Relaxed surfaces of NbHfNO3 (P21)

Miller indices refer to the conventional cell with roughly a = 5.1 Å, b = 5.1 Å, c = 5.3 Å, beta = 99.5°. A slab's termination, or an adsorbate's site, needn't be the most stable one. Unless it was free, the lattice is the bulk crystal's, which may come from another functional.

A (100) slab (6 Hf, 6 N, 6 Nb and 18 O atoms), relaxed in r2SCAN:
36
Lattice="5.089 0 0 0 5.294 0 0 0 29.3877" pbc="T T F"
O 1.312 0.745 7.59
O 0.891 3.415 7.577
Hf 2.165 2.29 8.669
Nb 0.366 4.889 8.678
O 3.802 3.467 9.337
N 3.82 0.744 9.366
N 1.345 3.755 10.041
O 1.255 1.053 10.076
Nb 2.828 4.94 10.732
Hf 4.802 2.271 10.798
O 3.356 1.321 11.848
O 4.055 3.996 11.866
O 1.505 5.007 12.517
O 0.789 2.373 12.551
Hf 2.283 1.437 13.6
Nb 0.259 4.08 13.644
O 3.798 2.666 14.406
N 3.858 5.223 14.434
O 1.254 0.224 14.982
N 1.313 2.961 14.954
Nb 2.804 4.104 15.744
Hf 4.828 1.453 15.787
O 3.333 0.517 16.837
O 4.049 3.177 16.871
O 0.811 1.569 17.54
O 1.51 4.187 17.522
Hf 2.257 0.619 18.59
Nb 0.284 3.244 18.656
O 3.8 1.837 19.312
N 3.889 4.429 19.347
N 1.275 2.146 20.022
O 1.257 4.717 20.051
Hf 4.71 0.6 20.718
Nb 2.911 3.295 20.709
O 3.856 2.145 21.798
O 3.436 4.769 21.811

A (111) slab (8 Hf, 8 N, 8 Nb and 24 O atoms), relaxed in r2SCAN with the first 20 atoms held:
48
Lattice="7.1731 0 0 -3.019 6.6941 0 0 0 25.6149" pbc="T T F"
O 3.445 4.879 10.691
O -0.331 3.897 10.974
Hf 1.5 4.887 11.306
Hf -1.834 5.33 11.335
Nb 3.321 1.311 11.603
Nb 0.052 1.786 11.573
N 1.844 2.667 11.908
O 5.111 1.9 12.038
N 0.025 6.184 12.443
O 0.036 0.096 12.514
O 4.876 4.419 13.101
O 2.123 5.001 13.317
O -0.118 2.638 13.491
O 3.28 1.656 13.775
Hf 5.11 2.647 14.107
Hf 1.776 3.09 14.136
Nb 3.912 5.764 14.403
Nb 0.644 6.239 14.373
N 5.455 0.426 14.708
O -1.47 6.353 14.839
O 0.428 2.245 7.434
O 4.759 2.878 7.716
O 2.776 0.436 7.818
O 3.22 6.108 8.05
Hf 0.851 0.468 8.471
Hf 4.523 0.92 8.528
Nb -0.293 3.384 8.754
Nb 3.693 4.147 8.799
O 1.473 4.121 9.119
N -1.744 4.942 9.069
N -0.606 1.708 9.656
O 3.597 2.351 9.784
O 1.26 6.657 10.276
O 1.486 0.555 10.476
N 3.658 3.945 15.209
O 0.621 4.552 15.264
O 1.415 2.135 15.865
O 5.778 2.746 16.043
O 3.528 0.278 16.432
O 3.816 6.115 16.598
Hf 1.517 0.311 16.921
Hf 5.434 0.967 16.908
Nb 0.443 3.435 17.215
Nb 4.227 3.941 17.167
N -1.253 4.804 17.606
O 2.128 4.118 17.717
N 0.174 1.713 17.976
O 4.286 2.294 18.036

A (11-1) slab (16 Hf, 16 N, 16 Nb and 48 O atoms), relaxed in r2SCAN with the first 40 atoms held:
96
Lattice="7.1731 0 0 1.2306 12.0447 0 0 0 27.4515" pbc="T T F"
Hf 3.609 5.017 11.537
Hf 7.811 11.04 11.537
O 5.502 5.783 11.72
O 2.531 11.805 11.72
Nb 1.131 1.858 11.808
Nb 5.333 7.88 11.808
O 3.245 1.383 11.873
Hf 7.448 5.207 11.938
O 7.447 7.406 11.873
Hf 4.476 11.23 11.938
Nb 5.035 2.005 12.261
Nb 2.064 8.027 12.261
O 6.824 3.295 12.572
O 3.853 9.318 12.572
O 2.105 5.88 12.737
O 6.307 11.903 12.737
O 4.071 3.71 13.034
O 1.1 9.733 13.034
O 1.147 1.604 13.726
O 5.349 7.626 13.726
N 7.103 5.464 14.225
N 4.132 11.486 14.225
N 5.312 1.892 14.263
N 2.341 7.915 14.263
Hf 7.171 3.236 14.65
Hf 4.2 9.258 14.65
O 1.892 4.002 14.833
O 6.094 10.024 14.833
Nb 4.694 0.077 14.921
Nb 1.722 6.099 14.921
O 3.836 5.624 14.986
O 8.038 11.647 14.986
Hf 3.837 3.426 15.051
Hf 8.039 9.448 15.051
Nb 1.425 0.223 15.374
Nb 5.627 6.246 15.374
O 3.214 1.514 15.685
O 7.416 7.536 15.685
O 5.668 4.099 15.85
O 2.697 10.121 15.85
O 1.045 5.018 7.603
O 4.87 0.811 8.011
N 7.189 9.019 8.025
N 2.33 11.552 8.024
N 3.136 2.972 8.121
N 5.289 5.639 8.055
O 2.054 7.598 8.289
Hf 7.271 6.642 8.371
Hf 2.877 0.738 8.469
O 6.62 3.001 8.55
O 4.01 9.169 8.527
Nb 4.823 3.858 8.685
Nb 1.802 9.713 8.655
Hf 6.697 0.868 8.842
Hf 3.878 7.013 8.944
Nb 1.539 3.812 9.002
Nb 5.791 9.673 9.218
O 1.435 1.698 9.545
O 3.169 5.128 9.479
O 7.412 11.021 9.502
O 5.772 7.666 9.687
O 4.693 11.463 9.848
O 7.703 5.577 9.95
O 4.787 3.442 10.591
O 1.852 9.423 10.554
N 6.474 1.2 11.03
N 1.716 3.657 11.131
N 3.542 7.252 11.063
N 5.972 9.688 11.21
O 0.412 1.885 16.134
O 4.521 7.932 16.16
O 1.743 5.861 16.809
O 5.909 11.83 16.826
N 7.677 9.732 17.226
N 1.728 0.146 17.333
N 3.491 3.61 17.319
N 5.945 6.208 17.364
Hf 3.564 1.491 17.871
O 7.451 3.802 17.921
Hf 7.724 7.403 17.917
Nb 2.181 10.365 17.943
Hf 0.299 1.635 18.133
O 5.491 2.119 18.096
Hf 4.431 7.615 18.14
O 4.329 9.876 18.053
Nb 5.3 4.345 18.159
Nb 2.009 4.503 18.377
O 2.417 8.366 18.4
Nb 6.074 10.529 18.354
O 3.726 5.768 18.678
O 6.183 8.455 18.948
O 2.013 2.378 19.021
O 8.291 11.547 18.996
O 1.138 5.992 19.222
O 5.467 11.987 19.279
O 5.503 4.178 19.854

A (001) slab (4 Hf, 4 N, 4 Nb and 12 O atoms), relaxed in r2SCAN with the first 10 atoms held:
24
Lattice="5.0553 0 0 0 5.089 0 0 0 25.0766" pbc="T T F"
O 3.531 3.342 10.613
Hf 0.184 2.297 11.005
Hf 2.354 4.842 11.369
O 4.062 0.797 11.76
O 0.809 3.796 12.35
N 1.279 1.305 12.727
O 3.169 4.033 13.244
Nb 4.866 0.238 13.624
Nb 1.887 2.782 13.976
O 3.585 1.488 14.356
N 1.76 1.35 7.567
O 3.912 3.929 7.87
Nb 0.579 0.24 8.467
Nb 2.802 2.698 8.681
O 4.3 1.416 9.176
N 1.297 3.789 9.48
O 1.638 1.191 10.081
N 0.486 3.88 14.83
O 0.872 1.278 15.404
O 2.818 3.45 15.785
Hf 4.352 2.315 16.325
Hf 1.616 4.781 16.543
O 3.205 0.896 17.123
O 0.41 3.528 17.494

A (101) slab (8 Hf, 8 N, 8 Nb and 24 O atoms), relaxed in r2SCAN:
48
Lattice="5.089 0 0 0 7.8783 0 0 0 27.309" pbc="T T F"
O 4.414 1.256 6.887
O 1.329 4.009 7.268
O 3.571 5.948 7.617
Nb 0.304 2.584 7.875
Hf 4.876 7.402 7.888
N 1.477 1.023 8.22
Hf 2.453 4.899 8.839
N 3.837 3.096 9.023
O 0.96 6.269 9.122
O 4.027 0.094 9.59
Nb 2.664 1.532 9.6
O 1.271 3.167 9.742
O 3.661 5.329 10.65
O 1.409 0.514 10.913
Hf 4.779 3.606 11.084
Nb 0.172 6.868 11.163
O 3.326 2.167 11.435
N 1.103 5.268 11.592
N 3.769 7.257 12.456
O 0.722 2.596 12.58
Hf 2.182 1.208 12.837
Nb 2.655 5.62 12.809
O 3.902 4.195 13.039
O 1.182 7.274 13.122
O 3.727 1.545 14.187
O 1.358 4.624 14.27
Nb 0.11 3.199 14.5
Hf 4.726 7.611 14.472
O 3.266 6.223 14.729
N 1.225 1.562 14.853
N 3.648 3.551 15.717
O 0.782 6.653 15.874
Nb 2.716 1.951 16.146
Hf 2.235 5.213 16.225
O 3.954 0.426 16.396
O 1.117 3.49 16.659
O 3.816 5.653 17.567
O 1.482 0.847 17.719
Nb 0.12 7.287 17.71
O 3.505 2.55 18.187
N 1.293 5.723 18.286
Hf 4.998 3.92 18.47
N 4.021 7.796 19.089
Hf 2.332 1.417 19.421
Nb 2.849 6.235 19.434
O 1.026 2.871 19.692
O 3.873 4.81 20.041
O 1.87 7.563 20.422

A (110) slab (6 Hf, 6 N, 6 Nb and 18 O atoms), relaxed in r2SCAN with the first 12 atoms held:
36
Lattice="5.294 0 0 -0.8014 7.1282 0 0 0 24.3208" pbc="T T F"
N -0.074 2.316 11.113
O 2.666 2.344 11.063
O 1.568 6.668 11.19
Nb 4.101 3.994 11.298
Nb 4.083 0.703 11.576
O 4.207 6.133 11.632
O 0.52 4.357 12.468
Hf 1.453 2.556 12.774
O 3.175 3.906 12.995
Hf 0.636 6.328 12.985
O 0.224 0.905 13.231
N 2.964 0.855 13.257
O 2.429 6.685 7.342
O 2.458 3.344 7.529
N -0.333 5.941 7.601
Nb 4.783 0.449 7.87
O -0.254 2.546 7.871
Nb 4.031 4.232 8.068
O 1.24 0.86 8.981
Hf 1.394 6.235 9.133
Hf 1.471 2.841 9.366
O 3.941 0.384 9.533
O 0.265 4.483 9.605
N 2.969 4.52 9.679
O 1.816 5.772 14.615
O 1.656 2.877 14.77
N 4.394 5.949 14.786
Nb 4.013 0.446 14.943
O 4.27 2.507 15.207
Nb 3.197 4.261 15.358
Hf 0.585 6.053 16.281
O 2.936 0.36 16.432
Hf 0.621 2.744 16.409
O 0.368 0.732 16.592
N 2.037 4.349 16.806
O 4.729 4.377 16.793
